Relaxed crystal structures

Ca2NiSn2 (Pmmn), relaxed in r2SCAN:
{"group": "Pmmn", "origin": 2, "cell": {"a": 4.584, "b": 9.826, "c": 10.99}, "sites": [["Ca", "2a", 0.25, 0.25, 0.0503], ["Ca", "2a", 0.25, 0.25, 0.7181], ["Ca", "4e", 0.25, 0.0601, 0.3643], ["Ni", "4e", 0.25, 0.5185, 0.8683], ["Sn", "2b", 0.25, 0.75, 0.4912], ["Sn", "2b", 0.25, 0.75, 0.7582], ["Sn", "4e", 0.25, 0.5877, 0.1027]]}

K4NiSn4 (P42/n), relaxed in r2SCAN:
{"group": "P4_2/n", "origin": 1, "cell": {"a": 10.058, "c": 6.39}, "sites": [["K", "8g", 0.2972, 0.0745, 0.3498], ["Ni", "2b", 0, 0, 0.5], ["Sn", "8g", 0.1456, 0.0389, 0.8354]]}

Cs4NiSn4 (C2/c), relaxed in r2SCAN:
{"group": "C2/c", "cell": {"a": 16.649, "b": 6.5, "c": 16.583, "beta": 123.3}, "sites": [["Cs", "8f", 0.2484, 0.6634, 0.348], ["Cs", "8f", 0.0976, 0.3171, 0.4988], ["Ni", "4e", 0, 0.4911, 0.25], ["Sn", "8f", 0.1018, 0.1605, 0.2792], ["Sn", "8f", 0.0267, 0.8222, 0.3515]]}

BaCaSn (P-62m), relaxed in r2SCAN:
{"group": "P-62m", "cell": {"a": 8.666, "c": 5.295}, "sites": [["Ba", "3g", 0.5775, 0, 0.5], ["Ca", "3f", 0.2547, 0, 0], ["Sn", "1b", 0, 0, 0.5], ["Sn", "2c", "1/3", "2/3", 0]]}

Cs2CaSn4 (C2/c), relaxed in r2SCAN:
{"group": "C2/c", "cell": {"a": 15.242, "b": 12.594, "c": 7.051, "beta": 114.45}, "sites": [["Cs", "8f", 0.189, 0.0983, 0.2565], ["Ca", "4e", 0, 0.3981, 0.25], ["Sn", "8f", 0.0552, 0.2068, 0.6201], ["Sn", "8f", 0.0989, 0.3687, 0.9293]]}
